Relaxed structures from a DFT study of Sn on Te's site in free-standing monolayer 2H-MoTe2

They can include metastable forms and reference structures, such as a clean host or a free molecule. Learned potentials proposed many of the starting structures, and made any amorphous part.

A slab (Mo36SnTe71, charge +2), relaxed in r2SCAN+rVV10:
108
Lattice="21.2375 0 0 -10.6187 18.3922 0 0 0 20" pbc="T T F"
Te 0 2.045 7.835
Te 3.519 2.077 8.033
Te 17.719 2.078 8.035
Te -1.788 5.075 8.035
Te 1.788 5.077 8.032
Te -8.89 17.373 8.037
Te 8.887 17.372 8.035
Te 7.08 2.056 8.097
Te 10.618 2.052 8.121
Te 14.156 2.056 8.097
Te 5.319 5.115 8.101
Te 8.854 5.115 8.115
Te 12.383 5.116 8.116
Te 15.919 5.116 8.102
Te -3.551 8.171 8.098
Te -0.001 8.16 8.101
Te 3.55 8.172 8.096
Te 7.086 8.177 8.115
Te 10.618 8.176 8.126
Te 14.151 8.177 8.116
Te -5.317 11.237 8.123
Te -1.775 11.236 8.105
Te 1.773 11.236 8.105
Te 5.316 11.237 8.122
Te 8.851 11.234 8.116
Te 12.386 11.234 8.116
Te -7.09 14.299 8.099
Te -3.547 14.305 8.106
Te -0.001 14.306 8.118
Te 3.545 14.306 8.105
Te 7.088 14.299 8.098
Te 10.618 14.295 8.103
Te -5.324 17.379 8.102
Te -1.773 17.377 8.105
Te 1.772 17.377 8.105
Te 5.322 17.379 8.101
Mo 17.782 0.05 9.834
Mo 3.453 0.052 9.835
Mo -0.003 0.177 9.771
Mo -1.619 2.979 9.771
Mo 1.621 2.983 9.769
Mo 0 6.033 9.834
Mo 7.067 0.021 9.894
Mo 10.618 0.001 9.907
Mo 14.17 0.02 9.894
Mo 5.269 3.057 9.877
Mo 8.834 3.076 9.912
Mo 12.402 3.076 9.912
Mo 15.966 3.059 9.877
Mo -3.513 6.101 9.878
Mo 3.512 6.103 9.876
Mo 7.083 6.134 9.91
Mo 10.618 6.131 9.921
Mo 14.155 6.134 9.911
Mo -1.781 9.177 9.895
Mo 1.78 9.177 9.894
Mo 5.31 9.18 9.912
Mo 8.848 9.198 9.922
Mo 12.389 9.198 9.922
Mo 15.926 9.18 9.913
Mo -0.001 12.247 9.904
Mo -3.54 12.263 9.908
Mo 3.539 12.263 9.907
Mo 7.094 12.27 9.913
Mo 10.618 12.259 9.912
Mo 14.142 12.27 9.914
Mo -5.333 15.329 9.895
Mo -1.785 15.336 9.904
Mo 1.783 15.336 9.904
Mo 5.332 15.329 9.894
Mo -8.862 15.366 9.879
Mo 8.861 15.366 9.878
Te 3.425 2.051 11.635
Te 17.812 2.051 11.633
Te -1.717 5.007 11.634
Te 1.718 5.009 11.634
Te -8.912 17.469 11.635
Te 8.91 17.468 11.634
Te 10.618 2.047 11.701
Te 7.044 2.051 11.695
Te 14.193 2.051 11.695
Te 5.293 5.101 11.681
Te 8.844 5.109 11.718
Te 12.393 5.109 11.717
Te 15.945 5.1 11.683
Te -3.528 8.142 11.696
Te 0 8.106 11.65
Te 3.527 8.143 11.695
Te 7.076 8.172 11.717
Te 10.618 8.175 11.72
Te 14.161 8.171 11.718
Te -5.312 11.239 11.702
Te -1.77 11.223 11.699
Te 1.769 11.223 11.698
Te 5.31 11.24 11.701
Te 8.85 11.245 11.718
Te 12.386 11.245 11.719
Te -7.103 14.333 11.697
Te -3.555 14.315 11.699
Te -0.001 14.306 11.691
Te 3.554 14.315 11.698
Te 7.101 14.333 11.696
Te 10.618 14.325 11.684
Te -5.371 17.407 11.651
Te -1.786 17.38 11.699
Te 1.785 17.38 11.698
Te 5.369 17.407 11.65
Sn -0.005 2.045 12.165

A slab (Mo36SnTe71, charge +2), relaxed in r2SCAN+rVV10:
108
Lattice="21.2375 0 0 -10.6187 18.3922 0 0 0 20" pbc="T T F"
Te -1.791 5.158 8.146
Te -8.818 17.327 8.146
Te 3.599 2.04 8.152
Te 7.108 2.043 8.191
Te 10.617 2.04 8.204
Te 14.137 2.046 8.203
Te 17.648 2.037 8.16
Te 5.305 5.106 8.241
Te 8.854 5.111 8.207
Te 12.383 5.108 8.205
Te 15.925 5.109 8.228
Te 1.797 5.162 8.152
Te -3.551 8.187 8.2
Te 0.003 8.163 8.237
Te 3.554 8.199 8.19
Te 7.084 8.176 8.206
Te 10.613 8.17 8.202
Te 14.149 8.176 8.208
Te -5.311 11.238 8.203
Te -1.771 11.244 8.197
Te 1.772 11.244 8.199
Te 5.306 11.239 8.203
Te 8.846 11.234 8.204
Te 12.386 11.23 8.207
Te -7.073 14.289 8.199
Te -3.536 14.301 8.197
Te -0.002 14.304 8.201
Te 3.536 14.306 8.2
Te 7.07 14.285 8.201
Te 10.617 14.302 8.227
Te 8.818 17.33 8.16
Te -5.318 17.378 8.237
Te -1.765 17.37 8.2
Te 1.769 17.367 8.2
Te 5.311 17.372 8.226
Te 0.003 2.047 8.452
Mo 3.478 0.03 10.004
Mo 7.103 0.019 10.002
Mo 14.144 0.011 10.004
Mo 17.729 0.018 10.008
Mo 5.335 3.009 10.003
Mo 15.92 3.031 10.006
Mo 8.856 3.066 10.007
Mo 12.376 3.065 10.008
Mo 2.006 3.201 9.988
Mo 19.237 3.213 9.994
Mo -3.514 6.149 10.004
Mo -0.005 6.063 10.004
Mo 7.094 6.139 10.006
Mo 10.624 6.135 10.007
Mo 14.145 6.136 10.007
Mo 3.505 6.181 10.003
Mo -1.793 9.211 10.001
Mo 1.798 9.207 10.001
Mo 5.314 9.202 10.005
Mo 8.855 9.198 10.007
Mo 12.374 9.187 10.007
Mo 15.924 9.199 10.005
Mo 10.617 12.246 10.006
Mo -3.541 12.261 10
Mo 0.001 12.26 9.999
Mo 3.539 12.268 10.001
Mo 7.072 12.251 10.006
Mo 14.158 12.256 10.005
Mo -8.82 15.34 10.002
Mo -5.308 15.299 10.001
Mo -1.771 15.328 9.999
Mo 1.767 15.325 10
Mo 5.312 15.309 10.003
Mo 8.814 15.337 10.004
Mo 10.631 18.121 9.993
Mo 0.006 18.388 10.002
Sn 0.003 2.046 11.368
Te 3.582 2.041 11.842
Te 7.104 2.039 11.818
Te 10.616 2.036 11.807
Te 14.14 2.043 11.81
Te 17.661 2.038 11.842
Te 1.79 5.148 11.842
Te 5.304 5.106 11.768
Te 8.853 5.11 11.806
Te 12.383 5.107 11.809
Te 15.926 5.11 11.783
Te -3.545 8.187 11.808
Te 0.002 8.166 11.766
Te 3.549 8.198 11.817
Te 7.082 8.177 11.806
Te 10.613 8.171 11.812
Te 14.151 8.178 11.805
Te -5.308 11.241 11.803
Te -1.769 11.246 11.803
Te 1.769 11.245 11.801
Te 5.302 11.241 11.805
Te 8.845 11.236 11.808
Te 12.388 11.231 11.805
Te -7.071 14.293 11.807
Te -3.534 14.302 11.803
Te -0.003 14.303 11.798
Te 3.534 14.305 11.803
Te 7.069 14.289 11.809
Te 10.619 14.303 11.781
Te 8.826 17.341 11.841
Te -5.316 17.376 11.765
Te -1.765 17.367 11.802
Te 1.767 17.364 11.804
Te 5.308 17.369 11.783
Te -1.783 5.147 11.854
Te -8.824 17.341 11.853

A slab (Mo36SnTe71), relaxed in r2SCAN+rVV10:
108
Lattice="21.2375 0 0 -10.6187 18.3922 0 0 0 20" pbc="T T F"
Te 3.597 2.04 8.156
Te 7.105 2.041 8.196
Te 10.62 2.043 8.23
Te 14.134 2.041 8.195
Te 17.644 2.04 8.156
Te 8.852 5.111 8.209
Te 12.387 5.112 8.209
Te -1.792 5.16 8.156
Te 1.794 5.16 8.156
Te -3.548 8.199 8.195
Te 3.549 8.199 8.195
Te 7.082 8.176 8.209
Te 10.619 8.175 8.232
Te 14.157 8.177 8.209
Te -5.307 11.241 8.23
Te -1.767 11.245 8.204
Te 1.768 11.245 8.204
Te 5.308 11.241 8.23
Te 8.849 11.237 8.209
Te 12.389 11.238 8.209
Te -7.062 14.285 8.195
Te -3.534 14.305 8.205
Te 0 14.306 8.227
Te 3.535 14.305 8.204
Te 7.063 14.285 8.195
Te -8.815 17.325 8.156
Te 8.817 17.326 8.156
Te -1.766 17.368 8.204
Te 1.767 17.368 8.204
Te 5.305 5.107 8.254
Te 15.934 5.107 8.255
Te 0 8.166 8.252
Te 10.619 14.311 8.254
Te -5.317 17.377 8.253
Te 5.318 17.377 8.253
Te 0.002 2.042 8.456
Mo 3.481 0.036 10.006
Mo 7.113 0.021 10.008
Mo 14.125 0.021 10.008
Mo 17.759 0.036 10.006
Mo 5.334 3.004 10.006
Mo 15.906 3.003 10.006
Mo 8.84 3.074 10.011
Mo 12.399 3.074 10.012
Mo 2.002 3.2 9.991
Mo 19.24 3.199 9.991
Mo 0.001 6.063 10.006
Mo 7.103 6.145 10.011
Mo 10.619 6.116 10.013
Mo 14.136 6.145 10.012
Mo -3.495 6.184 10.006
Mo 3.497 6.184 10.006
Mo -1.802 9.216 10.008
Mo 1.803 9.215 10.008
Mo 5.311 9.184 10.012
Mo 8.835 9.205 10.013
Mo 12.403 9.205 10.013
Mo 15.928 9.184 10.012
Mo 0.001 12.247 10.008
Mo 10.619 12.234 10.011
Mo -3.521 12.273 10.01
Mo 3.522 12.272 10.009
Mo 7.091 12.267 10.011
Mo 14.148 12.267 10.012
Mo -8.781 15.338 10.005
Mo -5.309 15.29 10.008
Mo -1.782 15.335 10.008
Mo 1.783 15.335 10.008
Mo 5.31 15.289 10.007
Mo 8.782 15.339 10.005
Mo 10.62 18.124 9.991
Mo 0.001 18.372 10.009
Sn 0.002 2.042 11.364
Te 3.578 2.041 11.844
Te 7.1 2.039 11.823
Te 10.62 2.041 11.791
Te 14.139 2.039 11.823
Te 17.662 2.041 11.844
Te -1.783 5.143 11.844
Te 1.785 5.144 11.844
Te 5.303 5.106 11.762
Te 8.851 5.11 11.815
Te 12.388 5.11 11.815
Te 15.937 5.106 11.761
Te -3.544 8.195 11.823
Te 0 8.165 11.76
Te 3.545 8.195 11.823
Te 7.08 8.176 11.815
Te 10.619 8.175 11.794
Te 14.158 8.176 11.815
Te -5.305 11.242 11.792
Te -1.766 11.244 11.813
Te 1.768 11.244 11.813
Te 5.306 11.242 11.791
Te 8.849 11.239 11.815
Te 12.389 11.239 11.815
Te -7.064 14.291 11.823
Te -3.535 14.306 11.813
Te 0.001 14.306 11.79
Te 3.536 14.306 11.812
Te 7.065 14.292 11.822
Te 10.619 14.314 11.761
Te -8.826 17.34 11.844
Te 8.828 17.341 11.844
Te -5.318 17.377 11.76
Te -1.767 17.368 11.813
Te 1.769 17.367 11.813
Te 5.319 17.377 11.759

A slab (Mo36SnTe71, net moment 2 μB), relaxed in r2SCAN+rVV10:
108
Lattice="21.2375 0 0 -10.6187 18.3922 0 0 0 20" pbc="T T F"
Te 0.001 2.044 7.968
Te 7.081 2.047 8.119
Te 10.619 2.046 8.132
Te 14.158 2.047 8.118
Te 3.539 2.053 8.069
Te 17.7 2.053 8.069
Te -1.776 5.103 8.069
Te 1.777 5.104 8.069
Te 5.312 5.11 8.118
Te 8.85 5.11 8.131
Te 12.388 5.11 8.131
Te 15.927 5.11 8.118
Te -3.542 8.174 8.119
Te 0 8.173 8.114
Te 3.543 8.174 8.119
Te 7.081 8.175 8.131
Te 10.619 8.175 8.136
Te 14.158 8.175 8.131
Te -5.311 11.239 8.132
Te -1.77 11.24 8.123
Te 1.771 11.24 8.123
Te 5.312 11.239 8.131
Te 8.85 11.239 8.13
Te 12.389 11.239 8.13
Te -7.08 14.303 8.118
Te -3.539 14.304 8.123
Te 0 14.305 8.128
Te 3.54 14.304 8.122
Te 7.082 14.303 8.118
Te 10.62 14.303 8.116
Te -8.856 17.368 8.069
Te -5.31 17.372 8.114
Te -1.769 17.371 8.123
Te 1.769 17.371 8.123
Te 5.311 17.372 8.113
Te 8.858 17.368 8.068
Mo 0.001 0.085 9.816
Mo -1.696 3.023 9.817
Mo 1.697 3.024 9.816
Mo 3.509 0.019 9.877
Mo 7.075 0.005 9.912
Mo 10.619 -0.002 9.921
Mo 14.164 0.005 9.911
Mo 17.73 0.018 9.876
Mo 5.288 3.061 9.898
Mo 8.843 3.067 9.924
Mo 12.396 3.067 9.923
Mo 15.95 3.06 9.898
Mo -3.524 6.114 9.898
Mo 0 6.094 9.877
Mo 3.524 6.115 9.898
Mo 7.077 6.13 9.922
Mo 10.619 6.129 9.929
Mo 14.161 6.13 9.922
Mo -5.306 9.19 9.923
Mo -1.771 9.19 9.912
Mo 1.771 9.19 9.911
Mo 5.307 9.19 9.923
Mo 8.848 9.198 9.928
Mo 12.391 9.197 9.928
Mo -7.083 12.268 9.923
Mo -3.537 12.263 9.921
Mo 0 12.257 9.919
Mo 3.539 12.263 9.92
Mo 7.084 12.267 9.922
Mo 10.619 12.265 9.92
Mo -8.855 15.349 9.897
Mo -5.315 15.329 9.911
Mo -1.773 15.329 9.919
Mo 1.774 15.329 9.919
Mo 5.316 15.329 9.91
Mo 8.856 15.349 9.896
Te 3.46 2.047 11.668
Te 7.054 2.045 11.706
Te 10.619 2.043 11.714
Te 14.185 2.045 11.705
Te 17.778 2.047 11.667
Te -1.732 5.037 11.668
Te 1.733 5.038 11.668
Te 5.291 5.099 11.7
Te 8.844 5.107 11.721
Te 12.395 5.107 11.72
Te 15.947 5.098 11.699
Te 0 8.14 11.687
Te -3.527 8.151 11.706
Te 3.528 8.152 11.706
Te 7.074 8.171 11.72
Te 10.619 8.175 11.722
Te 14.164 8.171 11.72
Te -5.309 11.24 11.714
Te -1.768 11.231 11.712
Te 1.77 11.231 11.711
Te 5.31 11.241 11.713
Te 8.85 11.247 11.719
Te 12.388 11.247 11.719
Te -7.093 14.328 11.705
Te -3.546 14.311 11.712
Te 0.001 14.305 11.71
Te 3.548 14.311 11.711
Te 7.094 14.327 11.704
Te 10.619 14.327 11.698
Te -8.892 17.438 11.667
Te -5.339 17.388 11.686
Te -1.777 17.374 11.712
Te 1.779 17.374 11.711
Te 5.34 17.388 11.685
Te 8.893 17.438 11.667
Sn 0.001 2.044 12.032

A slab (Mo36SnTe71), relaxed in r2SCAN+rVV10:
108
Lattice="21.2375 0 0 -10.6187 18.3922 0 0 0 20" pbc="T T F"
Te 17.677 2.045 8.04
Te 0.009 2.05 7.958
Te 8.84 17.353 8.041
Te 7.085 2.047 8.124
Te 10.618 2.044 8.131
Te 14.147 2.045 8.114
Te 3.556 2.06 8.074
Te -1.751 5.045 8.13
Te 1.792 5.11 8.078
Te 5.329 5.12 8.108
Te 8.861 5.114 8.131
Te 12.393 5.112 8.134
Te 15.935 5.1 8.13
Te -3.535 8.152 8.139
Te 0.001 8.162 8.119
Te 3.546 8.175 8.124
Te 7.089 8.181 8.132
Te 10.629 8.18 8.144
Te -1.779 11.227 8.141
Te 1.764 11.233 8.127
Te 5.31 11.238 8.132
Te 8.855 11.242 8.135
Te -7.096 14.32 8.139
Te -3.554 14.302 8.141
Te -0.013 14.296 8.132
Te 3.527 14.295 8.117
Te 7.075 14.294 8.115
Te 10.615 14.316 8.131
Te -8.894 17.421 8.132
Te -5.316 17.375 8.116
Te -1.776 17.367 8.126
Te 1.755 17.363 8.117
Te 5.292 17.36 8.109
Te 14.165 8.172 8.15
Te -5.316 11.236 8.152
Te 12.39 11.247 8.151
Mo 21.069 0.141 9.822
Mo 19.499 2.852 9.822
Mo 1.73 3.033 9.836
Mo 7.072 0.001 9.916
Mo 14.146 0.002 9.904
Mo 17.735 0.022 9.858
Mo 3.549 0.059 9.892
Mo 15.954 3.032 9.9
Mo 5.302 3.081 9.899
Mo 8.851 3.069 9.923
Mo 12.394 3.066 9.923
Mo 0.051 6.103 9.893
Mo 3.551 6.115 9.9
Mo 7.088 6.135 9.921
Mo 10.626 6.131 9.933
Mo 14.165 6.116 9.933
Mo 17.711 6.093 9.916
Mo -5.298 9.183 9.943
Mo -1.764 9.172 9.928
Mo 1.767 9.186 9.917
Mo 5.313 9.194 9.924
Mo 8.854 9.202 9.934
Mo 12.394 9.199 9.943
Mo -7.084 12.279 9.943
Mo -3.544 12.258 9.937
Mo -0.003 12.252 9.927
Mo 3.534 12.259 9.921
Mo 7.083 12.265 9.924
Mo 10.609 12.276 9.934
Mo -5.326 15.344 9.928
Mo -1.778 15.328 9.926
Mo 1.766 15.324 9.916
Mo 5.305 15.315 9.904
Mo 8.834 15.367 9.901
Mo 12.363 15.359 9.917
Mo -0.004 18.388 9.92
Te -1.703 4.961 11.627
Te -8.94 17.507 11.625
Te 7.061 2.05 11.704
Te 10.619 2.04 11.715
Te 14.174 2.034 11.704
Te 17.747 1.997 11.701
Te 3.492 2.074 11.686
Te 1.773 5.045 11.683
Te 5.311 5.108 11.706
Te 8.85 5.108 11.722
Te 12.394 5.101 11.728
Te 15.949 5.074 11.711
Te -3.518 8.13 11.725
Te 0.009 8.134 11.707
Te 3.536 8.153 11.705
Te 7.079 8.175 11.722
Te 10.621 8.175 11.731
Te 14.168 8.162 11.732
Te -5.312 11.238 11.732
Te -1.769 11.223 11.722
Te 1.769 11.226 11.716
Te 5.307 11.24 11.715
Te 8.845 11.249 11.729
Te 12.383 11.254 11.732
Te -7.106 14.347 11.725
Te -3.553 14.313 11.721
Te -0.003 14.302 11.715
Te 3.538 14.306 11.71
Te 7.079 14.323 11.705
Te 10.6 14.342 11.712
Te -5.336 17.397 11.707
Te -1.78 17.375 11.716
Te 1.77 17.368 11.709
Te 5.328 17.382 11.667
Te 8.833 17.439 11.701
Sn 0.055 2.072 12.042

A slab (Mo36SnTe71, net moment 2 μB), relaxed in r2SCAN+rVV10:
108
Lattice="21.2375 0 0 -10.6187 18.3922 0 0 0 20" pbc="T T F"
Te 3.534 2.047 8.217
Te 7.077 2.045 8.233
Te 10.619 2.046 8.246
Te 14.16 2.045 8.232
Te 17.703 2.044 8.214
Te -1.776 5.142 8.17
Te 1.778 5.144 8.169
Te 5.304 5.107 8.242
Te 8.848 5.106 8.239
Te 12.391 5.106 8.239
Te 15.935 5.106 8.243
Te -3.544 8.184 8.222
Te 0 8.185 8.232
Te 3.545 8.185 8.222
Te 7.08 8.171 8.231
Te 10.619 8.168 8.241
Te 14.158 8.171 8.232
Te -5.309 11.239 8.236
Te -1.771 11.25 8.224
Te 5.308 11.239 8.235
Te 8.848 11.232 8.23
Te 12.39 11.232 8.231
Te 1.77 11.25 8.224
Te -7.075 14.296 8.228
Te -3.54 14.309 8.23
Te -0.001 14.313 8.237
Te 3.538 14.309 8.228
Te 7.074 14.294 8.226
Te 10.619 14.295 8.234
Te -8.839 17.345 8.195
Te 8.835 17.342 8.19
Te -5.318 17.375 8.244
Te -1.772 17.376 8.236
Te 1.77 17.376 8.236
Te 5.315 17.373 8.242
Te 0.001 2.038 8.253
Mo 7.078 0.009 10.031
Mo 14.158 0.008 10.03
Mo -1.766 3.143 9.971
Mo 1.765 3.15 9.976
Mo 5.302 3.054 10.025
Mo 8.84 3.065 10.036
Mo 12.398 3.065 10.036
Mo 15.936 3.051 10.024
Mo -3.51 6.14 10.016
Mo 0.003 6.104 10.002
Mo 3.512 6.141 10.016
Mo 7.079 6.135 10.03
Mo 10.619 6.123 10.034
Mo 14.16 6.134 10.03
Mo -1.781 9.208 10.018
Mo 1.781 9.209 10.017
Mo 5.31 9.191 10.026
Mo 8.845 9.193 10.03
Mo 12.393 9.193 10.03
Mo 15.928 9.191 10.027
Mo 10.618 12.247 10.025
Mo -3.535 12.268 10.026
Mo 0 12.262 10.024
Mo 3.534 12.268 10.025
Mo 7.082 12.258 10.026
Mo 14.155 12.259 10.027
Mo -8.841 15.324 10.018
Mo -5.312 15.319 10.026
Mo -1.776 15.332 10.029
Mo 1.775 15.331 10.029
Mo 5.31 15.317 10.024
Mo 8.839 15.324 10.017
Mo 10.612 18.318 9.992
Mo -7.117 18.386 10.022
Mo -0.001 18.39 10.034
Mo 7.117 18.381 10.019
Sn 0.005 1.985 11.796
Te 7.065 2.045 11.831
Te 10.619 2.044 11.825
Te 14.173 2.044 11.831
Te 17.75 2.049 11.798
Te 3.49 2.054 11.801
Te -1.743 5.115 11.824
Te 1.747 5.12 11.828
Te 5.293 5.11 11.808
Te 8.844 5.109 11.829
Te 12.395 5.108 11.829
Te 15.946 5.108 11.807
Te -3.534 8.176 11.819
Te 0 8.17 11.791
Te 3.535 8.177 11.818
Te 7.076 8.174 11.826
Te 10.619 8.172 11.823
Te 14.162 8.173 11.827
Te -5.307 11.239 11.817
Te -1.769 11.243 11.82
Te 1.769 11.243 11.82
Te 5.307 11.24 11.816
Te 8.848 11.236 11.824
Te 12.389 11.236 11.824
Te -7.081 14.302 11.822
Te -3.542 14.307 11.825
Te 0 14.307 11.818
Te 3.541 14.307 11.824
Te 7.08 14.301 11.82
Te 10.618 14.299 11.806
Te -8.86 17.36 11.829
Te -5.325 17.375 11.809
Te -1.775 17.373 11.827
Te 1.774 17.372 11.827
Te 5.323 17.374 11.807
Te 8.854 17.358 11.831

A slab (Mo36SnTe71, charge +1, net moment 1 μB), relaxed in r2SCAN+rVV10:
108
Lattice="21.2375 0 0 -10.6187 18.3922 0 0 0 20" pbc="T T F"
Te 0.009 2.055 7.903
Te 3.547 2.064 8.034
Te 17.697 2.063 8.033
Te 1.787 5.098 8.046
Te 8.87 17.372 8.045
Te 7.086 2.05 8.098
Te 10.619 2.047 8.115
Te 14.152 2.05 8.098
Te -1.773 5.067 8.078
Te 5.321 5.115 8.098
Te 8.856 5.114 8.109
Te 12.387 5.113 8.112
Te 15.924 5.107 8.108
Te -3.544 8.16 8.112
Te 0 8.159 8.105
Te 3.546 8.173 8.102
Te 7.085 8.179 8.111
Te 10.622 8.178 8.121
Te 14.157 8.174 8.121
Te -5.317 11.236 8.126
Te -1.776 11.23 8.114
Te 1.769 11.233 8.109
Te 5.313 11.239 8.117
Te 8.852 11.24 8.114
Te 12.387 11.242 8.121
Te -7.093 14.31 8.112
Te -3.549 14.303 8.113
Te -0.005 14.301 8.116
Te 3.538 14.301 8.104
Te 7.084 14.301 8.101
Te 10.615 14.308 8.109
Te -8.887 17.394 8.08
Te -5.318 17.377 8.103
Te -1.774 17.371 8.106
Te 1.765 17.37 8.102
Te 5.31 17.373 8.101
Mo 17.757 0.043 9.845
Mo -0.069 0.168 9.8
Mo 19.547 2.919 9.797
Mo 1.709 3.007 9.791
Mo 7.072 0.013 9.896
Mo 10.617 -0.002 9.903
Mo 14.157 0.013 9.892
Mo 3.499 0.051 9.859
Mo 15.957 3.045 9.884
Mo 5.29 3.061 9.878
Mo 8.843 3.072 9.905
Mo 12.397 3.071 9.907
Mo 0.016 6.069 9.863
Mo 3.53 6.111 9.88
Mo 7.086 6.134 9.904
Mo 10.62 6.13 9.913
Mo 14.157 6.125 9.911
Mo 17.711 6.096 9.892
Mo -1.771 9.176 9.904
Mo 1.774 9.18 9.898
Mo 5.311 9.187 9.908
Mo 8.848 9.2 9.914
Mo 12.39 9.199 9.919
Mo 15.931 9.182 9.917
Mo -0.002 12.249 9.907
Mo -3.542 12.26 9.912
Mo 3.537 12.261 9.905
Mo 7.089 12.27 9.909
Mo 10.613 12.268 9.913
Mo 14.147 12.273 9.917
Mo -5.326 15.336 9.902
Mo -1.78 15.331 9.905
Mo 1.775 15.33 9.901
Mo 5.319 15.324 9.893
Mo 8.85 15.367 9.887
Mo 12.366 15.361 9.893
Te -1.719 4.99 11.632
Te -8.917 17.48 11.632
Te 10.618 2.044 11.697
Te 14.178 2.044 11.693
Te 17.769 2.027 11.67
Te 3.47 2.06 11.66
Te 7.057 2.051 11.691
Te 1.748 5.024 11.652
Te 5.302 5.102 11.681
Te 8.847 5.109 11.707
Te 12.39 5.106 11.711
Te 15.939 5.089 11.691
Te -3.526 8.138 11.7
Te 0.004 8.123 11.674
Te 3.533 8.147 11.692
Te 7.077 8.172 11.707
Te 10.618 8.175 11.71
Te 14.161 8.168 11.713
Te -5.313 11.239 11.706
Te -1.77 11.224 11.702
Te 1.769 11.225 11.698
Te 5.309 11.239 11.698
Te 8.847 11.245 11.711
Te 12.384 11.248 11.713
Te -7.102 14.337 11.7
Te -3.552 14.313 11.701
Te -0.001 14.304 11.694
Te 3.546 14.31 11.696
Te 7.09 14.328 11.694
Te 10.609 14.329 11.694
Te -5.349 17.4 11.67
Te -1.781 17.377 11.697
Te 1.776 17.374 11.695
Te 5.346 17.395 11.654
Te 8.873 17.456 11.662
Sn 0.001 2.05 12.097

A slab (Mo36SnTe71, charge +1, net moment 1 μB), relaxed in r2SCAN+rVV10:
108
Lattice="21.2375 0 0 -10.6187 18.3922 0 0 0 20" pbc="T T F"
Te -1.791 5.161 8.15
Te -8.815 17.326 8.15
Te 3.6 2.041 8.155
Te 7.108 2.043 8.194
Te 10.618 2.042 8.217
Te 14.135 2.045 8.2
Te 17.646 2.04 8.162
Te 5.306 5.108 8.249
Te 8.853 5.113 8.209
Te 12.385 5.111 8.209
Te 15.929 5.111 8.238
Te 1.797 5.164 8.154
Te -3.549 8.194 8.2
Te 0.003 8.166 8.247
Te 3.553 8.201 8.194
Te 7.083 8.177 8.209
Te 10.616 8.174 8.217
Te 14.153 8.178 8.209
Te -5.308 11.241 8.219
Te -1.768 11.246 8.203
Te 1.771 11.247 8.204
Te 5.307 11.24 8.217
Te 8.848 11.237 8.209
Te 12.389 11.234 8.209
Te -7.067 14.288 8.201
Te -3.534 14.305 8.203
Te 0 14.306 8.216
Te 3.537 14.307 8.205
Te 7.068 14.286 8.201
Te 10.62 14.305 8.238
Te 8.819 17.329 8.162
Te -5.316 17.379 8.247
Te -1.764 17.369 8.204
Te 1.769 17.369 8.205
Te 5.313 17.374 8.234
Te 0.007 2.047 8.451
Mo 3.478 0.033 10.006
Mo 7.109 0.021 10.006
Mo 14.141 0.015 10.007
Mo 17.736 0.023 10.007
Mo 5.337 3.008 10.005
Mo 15.912 3.025 10.005
Mo 8.849 3.071 10.01
Mo 12.386 3.069 10.01
Mo 2.005 3.202 9.988
Mo 19.245 3.21 9.991
Mo -0.003 6.062 10.005
Mo 7.099 6.144 10.009
Mo 10.622 6.127 10.011
Mo 14.143 6.142 10.009
Mo -3.506 6.163 10.005
Mo 3.502 6.185 10.005
Mo -1.796 9.214 10.006
Mo 1.802 9.213 10.006
Mo 5.314 9.194 10.01
Mo 8.846 9.201 10.011
Mo 12.388 9.197 10.01
Mo 15.925 9.193 10.01
Mo 10.62 12.243 10.01
Mo -3.529 12.269 10.007
Mo 0.001 12.255 10.006
Mo 3.532 12.271 10.008
Mo 7.08 12.259 10.01
Mo 14.153 12.262 10.01
Mo -8.805 15.34 10.005
Mo -5.307 15.297 10.006
Mo -1.775 15.332 10.006
Mo 1.776 15.331 10.007
Mo 5.313 15.306 10.007
Mo 8.805 15.334 10.006
Mo 10.631 18.126 9.992
Mo 0.004 18.383 10.007
Sn 0.005 2.046 11.365
Te 3.582 2.042 11.842
Te 7.104 2.041 11.821
Te 10.618 2.04 11.801
Te 14.14 2.043 11.815
Te 17.661 2.042 11.838
Te 1.788 5.147 11.842
Te 5.304 5.107 11.765
Te 8.852 5.112 11.811
Te 12.386 5.11 11.811
Te 15.93 5.111 11.775
Te -3.544 8.191 11.814
Te 0.003 8.166 11.763
Te 3.549 8.198 11.821
Te 7.082 8.177 11.812
Te 10.616 8.174 11.804
Te 14.154 8.178 11.811
Te -5.306 11.242 11.799
Te -1.767 11.246 11.81
Te 1.77 11.246 11.809
Te 5.305 11.241 11.801
Te 8.848 11.238 11.811
Te 12.389 11.235 11.811
Te -7.068 14.294 11.814
Te -3.534 14.306 11.81
Te 0 14.305 11.796
Te 3.537 14.307 11.809
Te 7.069 14.291 11.816
Te 10.621 14.307 11.775
Te 8.828 17.341 11.839
Te -5.316 17.378 11.764
Te -1.765 17.369 11.809
Te 1.77 17.368 11.809
Te 5.312 17.373 11.777
Te -1.782 5.146 11.85
Te -8.824 17.342 11.85
